Relaxed structures from a DFT study of these cases:
- O in place of one Al atom 2.1 Å below the Al/Ni-terminated NiAl(110) surface
- O in place of one Al atom 4.2 Å below the Al/Ni-terminated NiAl(110) surface

They can include metastable forms, forms that only their symmetry keeps from distorting, and reference structures, such as a clean host or a free molecule. Many lattices were held, and may come from another functional. Learned potentials proposed many of the starting structures, and made any amorphous part.

A slab (35 Al, 36 Ni and 1 O atoms), relaxed in rev-vdW-DF2 with the first 24 atoms held:
72
Lattice="8.6358 0 0 -2.8786 8.1419 0 0 0 23.7" pbc="T T F"
Ni 0 0 5.5
Al 6.237 0.678 5.5
Ni 3.838 1.357 5.5
Al 1.439 2.035 5.5
Ni -0.96 2.714 5.5
Al 5.277 3.392 5.5
Ni 2.879 4.071 5.5
Al 0.48 4.75 5.5
Ni -1.919 5.428 5.5
Al 4.318 6.106 5.5
Ni 1.919 6.785 5.5
Al -0.48 7.463 5.5
Al 4.318 0 7.535
Ni 1.919 0.678 7.535
Al -0.48 1.357 7.535
Ni 5.757 2.035 7.535
Al 3.358 2.714 7.535
Ni 0.959 3.392 7.535
Al -1.439 4.071 7.535
Ni 4.798 4.75 7.535
Al 2.399 5.428 7.535
Ni 0 6.106 7.535
Al -2.399 6.785 7.535
Ni 3.838 7.463 7.535
Al 6.245 0.658 9.58
Ni 3.848 1.359 9.572
Al 1.441 2.039 9.555
Ni 7.668 2.711 9.559
Al 5.267 3.409 9.577
Ni 2.869 4.08 9.575
Al 0.476 4.748 9.551
Ni -1.923 5.436 9.564
Al 4.316 6.109 9.588
Ni 1.922 6.774 9.571
Al -0.471 7.463 9.555
Ni -2.865 8.137 9.557
Ni 1.935 0.679 11.562
Al 8.154 1.338 11.578
Ni 5.748 2.03 11.578
Al 3.355 2.736 11.6
Ni 0.941 3.403 11.58
Al 7.182 4.076 11.578
Al 2.399 5.427 11.631
Ni 0.001 6.094 11.577
Al -2.401 6.79 11.608
Al 1.457 8.121 11.599
Ni 4.779 4.794 11.676
Ni 3.853 7.414 11.696
Ni -0.942 2.725 13.547
Al 6.224 0.703 13.604
Ni 3.808 1.344 13.571
Al 1.437 2.035 13.578
Al 5.285 3.368 13.6
Al 0.517 4.759 13.635
Ni 6.714 5.429 13.598
Al -0.481 7.461 13.584
Ni 5.758 8.134 13.622
Ni 2.89 4.079 13.653
Ni 1.919 6.776 13.666
Al 4.275 6.091 13.942
Ni 1.898 0.69 15.523
Ni 1.023 3.359 15.504
Ni -0.016 6.138 15.514
Ni 5.765 2.038 15.564
Al 4.242 0.019 15.741
Al -0.424 1.463 15.746
Al 3.34 2.649 15.738
Al -1.319 4.039 15.731
Ni 4.95 4.366 15.673
Al -2.264 6.823 15.741
Ni 3.704 7.858 15.678
O 4.669 6.233 15.968

A slab (35 Al, 36 Ni and 1 O atoms), relaxed in rev-vdW-DF2 with the first 24 atoms held:
72
Lattice="8.6358 0 0 -2.8786 8.1419 0 0 0 23.7" pbc="T T F"
Ni 0 0 5.5
Al 6.237 0.678 5.5
Ni 3.838 1.357 5.5
Al 1.439 2.035 5.5
Ni -0.96 2.714 5.5
Al 5.277 3.392 5.5
Ni 2.879 4.071 5.5
Al 0.48 4.75 5.5
Ni -1.919 5.428 5.5
Al 4.318 6.106 5.5
Ni 1.919 6.785 5.5
Al -0.48 7.463 5.5
Al 4.318 0 7.535
Ni 1.919 0.678 7.535
Al -0.48 1.357 7.535
Ni 5.757 2.035 7.535
Al 3.358 2.714 7.535
Ni 0.959 3.392 7.535
Al -1.439 4.071 7.535
Ni 4.798 4.75 7.535
Al 2.399 5.428 7.535
Ni 0 6.106 7.535
Al -2.399 6.785 7.535
Ni 3.838 7.463 7.535
Ni 1.918 6.783 9.547
Al 6.225 0.684 9.553
Ni 3.822 1.368 9.613
Al 1.437 2.033 9.567
Ni -0.96 2.718 9.55
Al 5.274 3.391 9.577
Ni 2.881 4.058 9.604
Al 0.477 4.748 9.552
Ni -1.917 5.423 9.553
Al 4.315 6.096 9.557
Al -0.484 7.465 9.557
Ni 5.745 8.138 9.555
Ni 1.885 0.671 11.583
Al -0.48 1.367 11.584
Ni 5.766 2.005 11.573
Ni 0.918 3.389 11.563
Al 7.132 4.05 11.613
Ni 4.784 4.775 11.579
Al 2.38 5.451 11.582
Ni -0.029 6.08 11.562
Al 6.239 6.774 11.588
Ni 3.859 7.474 11.553
Al 1.439 8.107 11.584
Al 3.406 2.732 11.696
Ni 0.055 0.015 13.604
Al 6.337 0.68 13.605
O 3.187 2.648 13.576
Ni 7.634 2.743 13.615
Al 0.41 4.765 13.628
Ni 6.672 5.371 13.623
Al 4.38 6.175 13.613
Al -0.515 7.377 13.636
Al 1.379 2.054 13.663
Ni 1.936 6.788 13.652
Ni 4.028 0.952 13.754
Ni 2.772 4.496 13.752
Ni 5.799 1.999 15.522
Ni 4.8 4.782 15.509
Ni 1.951 0.632 15.582
Al 3.423 2.732 15.607
Ni 0.94 3.461 15.606
Ni -0.012 6.08 15.627
Ni 3.882 7.497 15.59
Al 7.142 4.053 15.713
Al -0.438 1.373 15.758
Al -2.393 6.78 15.764
Al 2.412 5.492 15.919
Al 1.48 8.088 15.918

A slab (35 Al, 36 Ni and 1 O atoms), relaxed in rev-vdW-DF2 with the first 24 atoms held:
72
Lattice="8.6358 0 0 -2.8786 8.1419 0 0 0 23.7" pbc="T T F"
Ni 0 0 5.5
Al 6.237 0.678 5.5
Ni 3.838 1.357 5.5
Al 1.439 2.035 5.5
Ni -0.96 2.714 5.5
Al 5.277 3.392 5.5
Ni 2.879 4.071 5.5
Al 0.48 4.75 5.5
Ni -1.919 5.428 5.5
Al 4.318 6.106 5.5
Ni 1.919 6.785 5.5
Al -0.48 7.463 5.5
Al 4.318 0 7.535
Ni 1.919 0.678 7.535
Al -0.48 1.357 7.535
Ni 5.757 2.035 7.535
Al 3.358 2.714 7.535
Ni 0.959 3.392 7.535
Al -1.439 4.071 7.535
Ni 4.798 4.75 7.535
Al 2.399 5.428 7.535
Ni 0 6.106 7.535
Al -2.399 6.785 7.535
Ni 3.838 7.463 7.535
Al 5.296 3.367 9.522
Al 4.316 6.136 9.538
Ni 0.016 0.03 9.567
Al 6.236 0.676 9.577
Ni 3.848 1.377 9.595
Al 1.455 2.037 9.575
Ni -0.936 2.689 9.553
Ni 2.866 4.057 9.563
Al 0.483 4.749 9.576
Ni -1.893 5.441 9.568
Ni 1.935 6.793 9.576
Al -0.464 7.473 9.593
Ni 5.077 4.816 11.359
Al 4.273 0.019 11.635
Ni 1.896 0.733 11.647
Al 8.107 1.337 11.627
Ni 5.739 2.02 11.575
Ni 0.934 3.346 11.59
Al -1.401 4.027 11.616
Al 2.343 5.429 11.596
Al -2.383 6.837 11.608
Ni 3.788 7.459 11.638
Al 3.397 2.757 11.709
Ni 0.009 6.085 11.671
O 3.638 4.447 12.594
Al 6.092 0.689 13.626
Ni 7.486 2.709 13.637
Ni 6.655 5.39 13.617
Al 4.248 5.932 13.636
Ni 1.81 6.781 13.637
Ni 3.679 1.328 13.68
Al 1.231 1.944 13.703
Al 0.392 4.695 13.706
Al -0.592 7.435 13.672
Ni 5.6 8.044 13.652
Ni 2.64 3.818 14.114
Ni 5.505 2.133 15.416
Ni 3.684 7.353 15.498
Ni 1.715 0.569 15.635
Ni 4.633 4.623 15.607
Ni -0.153 6.084 15.615
Ni 0.772 3.292 15.675
Al 7.034 4.031 15.742
Al 7.923 1.3 15.768
Al 6.053 6.669 15.778
Al 1.315 8.112 15.78
Al 2.219 5.408 15.889
Al 3.171 2.542 16.012

A slab (35 Al, 36 Ni and 1 O atoms), relaxed in rev-vdW-DF2 with the first 24 atoms held:
72
Lattice="8.6358 0 0 -2.8786 8.1419 0 0 0 23.7" pbc="T T F"
Ni 0 0 5.5
Al 6.237 0.678 5.5
Ni 3.838 1.357 5.5
Al 1.439 2.035 5.5
Ni -0.96 2.714 5.5
Al 5.277 3.392 5.5
Ni 2.879 4.071 5.5
Al 0.48 4.75 5.5
Ni -1.919 5.428 5.5
Al 4.318 6.106 5.5
Ni 1.919 6.785 5.5
Al -0.48 7.463 5.5
Al 4.318 0 7.535
Ni 1.919 0.678 7.535
Al -0.48 1.357 7.535
Ni 5.757 2.035 7.535
Al 3.358 2.714 7.535
Ni 0.959 3.392 7.535
Al -1.439 4.071 7.535
Ni 4.798 4.75 7.535
Al 2.399 5.428 7.535
Ni 0 6.106 7.535
Al -2.399 6.785 7.535
Ni 3.838 7.463 7.535
Al 6.227 0.695 9.564
Ni 3.822 1.367 9.576
Al 1.436 2.035 9.564
Ni 7.668 2.727 9.57
Al 5.277 3.392 9.569
Ni 2.887 4.057 9.57
Al 0.483 4.75 9.564
Ni -1.903 5.418 9.576
Al 4.327 6.09 9.564
Ni 1.926 6.789 9.558
Al -0.48 7.463 9.562
Ni 5.751 8.138 9.558
Al 4.313 0.012 11.59
Ni 1.907 0.68 11.593
Al 8.147 1.367 11.578
Ni 5.748 2.055 11.611
Ni 0.959 3.392 11.578
Ni 4.807 4.73 11.611
Al 2.408 5.418 11.578
Ni 0.011 6.105 11.593
Al -2.395 6.773 11.59
Ni 3.838 7.463 11.551
Al 3.389 2.724 11.658
Al 7.166 4.061 11.658
Ni 0.027 0.019 13.569
Al 6.238 0.679 13.553
Ni 3.846 1.333 13.648
Al 1.455 2.054 13.607
Ni -0.935 2.685 13.638
Ni 2.853 4.1 13.638
Al 0.464 4.73 13.607
Ni -1.928 5.451 13.648
Al 4.316 6.106 13.553
Ni 1.892 6.765 13.569
Al -0.48 7.463 13.635
Ni 3.838 7.463 15.504
Ni 2.002 0.777 15.558
Ni 5.891 1.627 15.623
Al 3.55 2.804 15.619
Ni 0.959 3.392 15.565
Al 7.004 3.981 15.618
Ni 4.663 5.158 15.623
Ni -0.084 6.008 15.558
Al -2.348 6.91 15.749
Al 1.388 8.017 15.749
Al -0.383 1.328 15.765
Al 2.301 5.457 15.765
O 5.277 3.392 16.17

A slab (35 Al, 36 Ni and 1 O atoms), relaxed in rev-vdW-DF2 with the first 24 atoms held:
72
Lattice="8.6358 0 0 -2.8786 8.1419 0 0 0 23.7" pbc="T T F"
Ni 0 0 5.5
Al 6.237 0.678 5.5
Ni 3.838 1.357 5.5
Al 1.439 2.035 5.5
Ni -0.96 2.714 5.5
Al 5.277 3.392 5.5
Ni 2.879 4.071 5.5
Al 0.48 4.75 5.5
Ni -1.919 5.428 5.5
Al 4.318 6.106 5.5
Ni 1.919 6.785 5.5
Al -0.48 7.463 5.5
Al 4.318 0 7.535
Ni 1.919 0.678 7.535
Al -0.48 1.357 7.535
Ni 5.757 2.035 7.535
Al 3.358 2.714 7.535
Ni 0.959 3.392 7.535
Al -1.439 4.071 7.535
Ni 4.798 4.75 7.535
Al 2.399 5.428 7.535
Ni 0 6.106 7.535
Al -2.399 6.785 7.535
Ni 3.838 7.463 7.535
Ni 3.838 1.346 9.544
Ni 2.874 4.079 9.544
Ni 1.907 6.782 9.541
Ni 0.006 0.012 9.558
Al 6.235 0.672 9.566
Al 1.479 2.051 9.608
Ni -0.961 2.719 9.563
Al 5.244 3.378 9.571
Al 0.479 4.745 9.563
Ni 6.713 5.41 9.568
Al 4.314 6.114 9.567
Al -0.488 7.462 9.562
Al 4.287 0 11.563
Ni 1.901 0.663 11.594
Al 8.144 1.354 11.59
Ni 5.765 1.979 11.563
Ni 0.951 3.391 11.597
Al -1.424 4.067 11.601
Ni 4.77 4.795 11.563
Al 2.374 5.414 11.561
Ni -0.019 6.107 11.6
Al 6.22 6.786 11.59
Ni 3.812 7.457 11.625
O 4.235 3.019 12.516
Ni 0.023 0.004 13.616
Ni 3.826 1.32 13.586
Al 1.453 2.037 13.596
Ni -0.936 2.705 13.618
Ni 2.844 4.096 13.574
Al 0.491 4.753 13.637
Ni -1.902 5.456 13.613
Ni 1.935 6.79 13.588
Al -0.461 7.474 13.636
Al 6.264 0.67 13.666
Al 4.334 6.127 13.666
Al 5.423 3.448 13.79
Ni 1.927 0.709 15.559
Ni 5.777 2.013 15.611
Ni 0.975 3.367 15.554
Ni 4.805 4.785 15.612
Ni 0.013 6.113 15.563
Ni 3.848 7.466 15.599
Al 4.315 0.005 15.731
Al 2.397 5.414 15.727
Al -0.463 1.353 15.777
Al 3.375 2.727 15.791
Al -1.397 4.083 15.82
Al -2.374 6.807 15.773

A slab (35 Al, 36 Ni and 1 O atoms), relaxed in rev-vdW-DF2 with the first 24 atoms held:
72
Lattice="8.6358 0 0 -2.8786 8.1419 0 0 0 23.7" pbc="T T F"
Ni 0 0 5.5
Al 6.237 0.678 5.5
Ni 3.838 1.357 5.5
Al 1.439 2.035 5.5
Ni -0.96 2.714 5.5
Al 5.277 3.392 5.5
Ni 2.879 4.071 5.5
Al 0.48 4.75 5.5
Ni -1.919 5.428 5.5
Al 4.318 6.106 5.5
Ni 1.919 6.785 5.5
Al -0.48 7.463 5.5
Al 4.318 0 7.535
Ni 1.919 0.678 7.535
Al -0.48 1.357 7.535
Ni 5.757 2.035 7.535
Al 3.358 2.714 7.535
Ni 0.959 3.392 7.535
Al -1.439 4.071 7.535
Ni 4.798 4.75 7.535
Al 2.399 5.428 7.535
Ni 0 6.106 7.535
Al -2.399 6.785 7.535
Ni 3.838 7.463 7.535
Ni 3.827 1.387 9.502
Ni 2.877 4.08 9.537
Ni 0.017 0.005 9.57
Al 6.252 0.666 9.562
Al 1.435 2.067 9.583
Ni 7.653 2.714 9.565
Al 5.253 3.413 9.583
Al 0.483 4.739 9.571
Ni -1.915 5.423 9.567
Al 4.323 6.104 9.571
Ni 1.922 6.771 9.562
Al -0.483 7.447 9.561
Ni 1.85 0.7 11.621
Al 8.135 1.359 11.607
O 3.776 1.516 11.572
Ni 5.785 2.088 11.623
Ni 0.938 3.389 11.615
Al -1.432 4.067 11.606
Ni 4.826 4.77 11.612
Al 2.44 5.316 11.601
Ni 0.003 6.088 11.614
Al -2.389 6.789 11.605
Ni 3.844 7.445 11.615
Al 1.499 7.965 11.606
Ni 3.819 1.414 13.641
Al 1.426 2.068 13.643
Ni 7.657 2.715 13.637
Al 5.259 3.425 13.645
Ni 2.878 4.071 13.645
Ni -1.911 5.428 13.629
Ni 1.932 6.758 13.628
Ni -2.863 8.138 13.629
Al 6.25 0.661 13.66
Al 0.485 4.738 13.653
Al 4.326 6.096 13.652
Al -0.471 7.446 13.661
Ni 1.912 0.687 15.562
Ni 5.762 2.046 15.563
Ni 0.952 3.392 15.594
Ni 4.803 4.757 15.595
Ni 0.012 6.094 15.584
Ni 3.846 7.449 15.583
Al 4.319 0.015 15.73
Al 8.154 1.353 15.772
Al 3.359 2.711 15.761
Al -1.438 4.074 15.786
Al 2.404 5.417 15.77
Al -2.391 6.785 15.782
